Relaxed surfaces of VO7P2 (I212121)

Miller indices refer to the conventional cell with roughly a = 11.0 Å, b = 11.0 Å, c = 4.2 Å. A slab's termination, or an adsorbate's site, needn't be the most stable one. Unless it was free, the lattice is the bulk crystal's, which may come from another functional.

A (110) slab (28 O, 8 P and 4 V atoms), relaxed in r2SCAN with the first 16 atoms held:
40
Lattice="2.1266 7.774 0 -8.5063 0 0 0 0 22.4589" pbc="T T F"
O -7.034 0.062 8.48
O -2.781 0.062 8.48
O -5.316 5.363 8.511
O -1.063 5.363 8.511
P -4.253 6.532 8.726
P 0 6.532 8.726
O -6.807 2.387 9.904
O -2.554 2.387 9.904
O -3.598 6.284 10.028
O 0.655 6.284 10.028
P -7.443 2.645 11.223
P -3.19 2.645 11.223
O -4.253 1.483 11.456
O 0 1.483 11.456
O -3.826 3.965 11.484
O 0.428 3.965 11.484
O -1.438 5.448 5.974
O -5.69 5.458 5.974
P -6.318 5.157 7.243
P -2.067 5.156 7.245
O -6.91 3.77 7.487
O -2.667 3.773 7.496
O -3.186 6.277 7.59
O 1.065 6.273 7.59
O -4.648 1.945 8.01
O -0.391 1.95 8.008
V -7.318 2.025 8.117
V -3.069 2.024 8.119
V -3.347 5.892 11.846
V 0.914 5.891 11.845
O -6.027 5.775 12.057
O -1.783 5.778 12.063
O -6.367 2.405 12.347
O -2.116 2.4 12.348
O -3.8 7.679 12.385
O 0.461 7.674 12.39
P -5.279 1.257 12.7
P -1.024 1.257 12.701
O -4.666 1.508 13.987
O -0.412 1.514 13.987

A (110) slab (28 O, 8 P and 4 V atoms), relaxed in r2SCAN with the first 12 atoms held:
40
Lattice="2.1266 7.774 0 -8.5063 0 0 0 0 22.4589" pbc="T T F"
O -1.438 5.448 5.973
O -5.69 5.458 5.973
P -6.318 5.157 7.242
P -2.067 5.156 7.244
O -6.91 3.77 7.486
O -2.667 3.773 7.495
O -3.186 6.277 7.589
O 1.065 6.273 7.589
O -4.648 1.945 8.009
O -0.391 1.95 8.007
V -7.318 2.025 8.116
V -3.069 2.024 8.118
O -6.962 0.118 8.349
O -2.708 0.117 8.346
O -5.344 5.401 8.532
O -1.091 5.4 8.534
P -4.267 6.549 8.671
P -0.015 6.548 8.67
O -2.755 2.442 9.964
O -7.008 2.457 9.962
O -3.658 6.387 10.027
O 0.597 6.391 10.027
P -7.652 2.647 11.312
P -3.405 2.633 11.312
O -4.51 1.517 11.432
O -0.255 1.534 11.433
O -3.986 3.994 11.586
O 0.28 4.011 11.591
V -3.484 5.895 11.842
V 0.811 5.901 11.836
O -6.129 5.807 12.05
O -1.924 5.805 12.079
O -2.357 2.348 12.443
O -6.604 2.358 12.441
O -3.993 7.662 12.411
O 0.29 7.656 12.415
P -5.478 1.233 12.727
P -1.217 1.239 12.729
O -4.807 1.481 13.984
O -0.548 1.495 13.986

A (110) slab (28 O, 8 P and 4 V atoms), relaxed in r2SCAN with the first 12 atoms held:
40
Lattice="2.1266 7.774 0 -8.5063 0 0 0 0 22.4589" pbc="T T F"
O -4.666 1.508 5.973
O -0.412 1.514 5.973
P -5.279 1.257 7.26
P -1.024 1.257 7.259
O -6.367 2.405 7.612
O -2.116 2.4 7.612
O -3.8 7.679 7.575
O 0.461 7.674 7.57
O -6.027 5.775 7.903
O -1.783 5.778 7.897
V -3.347 5.892 8.114
V 0.914 5.891 8.115
O -3.851 3.99 8.356
O 0.402 3.992 8.356
O -4.279 1.498 8.527
O -0.025 1.499 8.527
P -7.479 2.662 8.672
P -3.226 2.66 8.671
O -6.863 2.504 10.034
O -2.611 2.502 10.034
O -3.487 6.314 9.973
O 0.765 6.318 9.972
P -4.094 6.477 11.337
P 0.158 6.478 11.338
O -5.194 5.348 11.452
O -0.941 5.349 11.452
O -6.774 0.063 11.644
O -2.521 0.065 11.646
V -7.214 1.975 11.821
V -2.964 1.975 11.821
O -4.542 1.917 11.943
O -0.285 1.915 11.944
O -6.751 3.696 12.497
O -2.498 3.697 12.496
O -3.04 6.171 12.453
O 1.214 6.171 12.452
P -6.152 5.064 12.756
P -1.899 5.064 12.755
O -5.479 5.353 14.004
O -1.226 5.352 14.004

A (110) slab with H2O added as an adsorbate (2 H, 29 O, 8 P and 4 V atoms), relaxed in r2SCAN with the first 12 atoms held:
43
Lattice="2.1266 7.774 0 -8.5063 0 0 0 0 22.4589" pbc="T T F"
O -4.666 1.508 5.973
O -0.412 1.514 5.973
P -5.279 1.257 7.26
P -1.024 1.257 7.259
O -6.367 2.405 7.612
O -2.116 2.4 7.612
O -3.8 7.679 7.575
O 0.461 7.674 7.57
O -6.027 5.775 7.903
O -1.783 5.778 7.897
V -3.347 5.892 8.114
V 0.914 5.891 8.115
O -3.867 3.998 8.312
O 0.424 3.989 8.392
O -4.275 1.505 8.531
O -0.025 1.498 8.524
P -7.467 2.649 8.7
P -3.233 2.679 8.659
O -2.623 2.582 10.028
O -3.498 6.306 9.965
O 0.763 6.333 9.966
O -6.882 2.462 10.072
P -4.167 6.497 11.29
P 0.157 6.548 11.32
O -5.218 5.323 11.433
O -6.942 0.053 11.519
O -0.973 5.454 11.476
O -2.5 0.138 11.6
V -2.833 2.074 11.84
V -7.369 1.958 11.882
O -0.457 1.968 11.95
O -4.391 1.968 12.09
O -6.878 3.749 12.434
O 1.214 6.237 12.444
O -3.114 6.294 12.439
O -2.493 3.831 12.556
P -6.208 5.071 12.71
P -1.938 5.217 12.77
O -6.832 1.449 13.788
H -6.515 0.557 13.982
O -5.527 5.318 13.972
O -1.304 5.586 14.023
H -6.335 2.097 14.301

A (110) slab with H2O added as an adsorbate (2 H, 29 O, 8 P and 4 V atoms), relaxed in r2SCAN with the first 12 atoms held:
43
Lattice="2.1266 7.774 0 -8.5063 0 0 0 0 22.4589" pbc="T T F"
O -1.438 5.448 5.973
O -5.69 5.458 5.973
P -6.318 5.157 7.242
P -2.067 5.156 7.244
O -6.91 3.77 7.486
O -2.667 3.773 7.495
O -3.186 6.277 7.589
O 1.065 6.273 7.589
O -4.648 1.945 8.009
O -0.391 1.95 8.007
V -7.318 2.025 8.116
V -3.069 2.024 8.118
O -6.976 0.125 8.226
O -2.698 0.115 8.355
O -5.335 5.414 8.536
O -1.095 5.407 8.536
P -0.001 6.547 8.686
P -4.281 6.587 8.661
O -6.989 2.4 9.943
O -2.752 2.342 9.973
O 0.612 6.358 10.044
O -3.756 6.573 10.073
P 0.672 2.724 11.146
O -0.093 3.995 11.16
P -3.348 2.772 11.277
O -0.284 1.495 11.354
O -3.855 4.171 11.361
O -4.596 1.809 11.538
V -0.01 5.916 11.847
V -3.46 5.987 11.912
O -2.209 0.093 12.085
O -1.818 5.862 12.275
O -2.316 2.518 12.429
O -6.808 2.726 12.368
P -1.338 1.211 12.581
O -6.078 0.322 12.66
P -5.573 1.827 12.798
O 1.009 5.595 12.991
O -4.586 5.859 13.299
H -6.679 0.007 13.374
H -5.018 5.037 13.565
O -0.622 1.209 13.844
O -5.002 2.273 14.047

A (110) slab with NH3 added as an adsorbate (3 H, 1 N, 28 O, 8 P and 4 V atoms), relaxed in r2SCAN with the first 12 atoms held:
44
Lattice="2.1266 7.774 0 -8.5063 0 0 0 0 22.4589" pbc="T T F"
O -1.438 5.448 5.973
O -5.69 5.458 5.973
P -6.318 5.157 7.242
P -2.067 5.156 7.244
O -6.91 3.77 7.486
O -2.667 3.773 7.495
O -3.186 6.277 7.589
O 1.065 6.273 7.589
O -4.648 1.945 8.009
O -0.391 1.95 8.007
V -7.318 2.025 8.116
V -3.069 2.024 8.118
O -2.707 0.118 8.324
O -6.934 0.121 8.424
O -5.344 5.405 8.535
O -1.084 5.406 8.538
P -4.247 6.536 8.696
P -0.011 6.559 8.681
O -7.039 2.525 9.934
O -2.819 2.399 9.957
O -3.623 6.3 10.046
O 0.583 6.443 10.059
P -3.599 2.646 11.223
P -7.72 2.799 11.245
O -4.65 1.481 11.358
O -0.393 1.769 11.369
O -4.289 3.961 11.355
O 0.246 4.185 11.454
V -4.162 5.91 11.857
V 0.823 5.998 11.927
O -6.563 0.072 12.061
O -6.101 5.814 12.287
O -1.85 0.046 12.355
O -6.692 2.518 12.4
O -2.569 2.466 12.408
P -5.721 1.217 12.571
P -1.342 1.445 12.655
O -2.988 5.739 12.9
H -1.167 5.649 13.566
N -0.154 5.561 13.716
O -5.072 1.227 13.868
O -0.69 1.775 13.912
H 0.014 4.609 14.039
H 0.093 6.216 14.452

A (110) slab (28 O, 8 P and 4 V atoms), relaxed in r2SCAN with the first 12 atoms held:
40
Lattice="2.1266 7.774 0 -8.5063 0 0 0 0 22.4589" pbc="T T F"
O -1.438 5.448 5.973
O -5.69 5.458 5.973
P -6.318 5.157 7.242
P -2.067 5.156 7.244
O -6.91 3.77 7.486
O -2.667 3.773 7.495
O -3.186 6.277 7.589
O 1.065 6.273 7.589
O -4.648 1.945 8.009
O -0.391 1.95 8.007
V -7.318 2.025 8.116
V -3.069 2.024 8.118
O -2.714 0.109 8.353
O -6.919 0.128 8.451
O -5.348 5.414 8.533
O -1.08 5.395 8.539
P -4.238 6.534 8.708
P -0.013 6.546 8.665
O -7.173 2.617 9.947
O -2.817 2.363 9.964
O -3.593 6.27 10.035
O 0.635 6.407 10.023
P -3.623 2.598 11.224
O -4.711 1.467 11.295
P 0.714 2.817 11.307
O -0.454 1.764 11.436
O -4.264 3.934 11.364
O 0.181 4.202 11.614
V 0.848 6.032 11.841
V -4.132 5.88 11.855
O -6.61 0.045 12.015
O -6.1 5.754 12.215
O -2.641 2.352 12.438
O -6.727 2.49 12.403
O 0.263 7.719 12.378
P -5.759 1.179 12.538
P -1.392 1.386 12.716
O -2.947 5.758 12.866
O -5.072 1.178 13.811
O -0.764 1.645 13.991
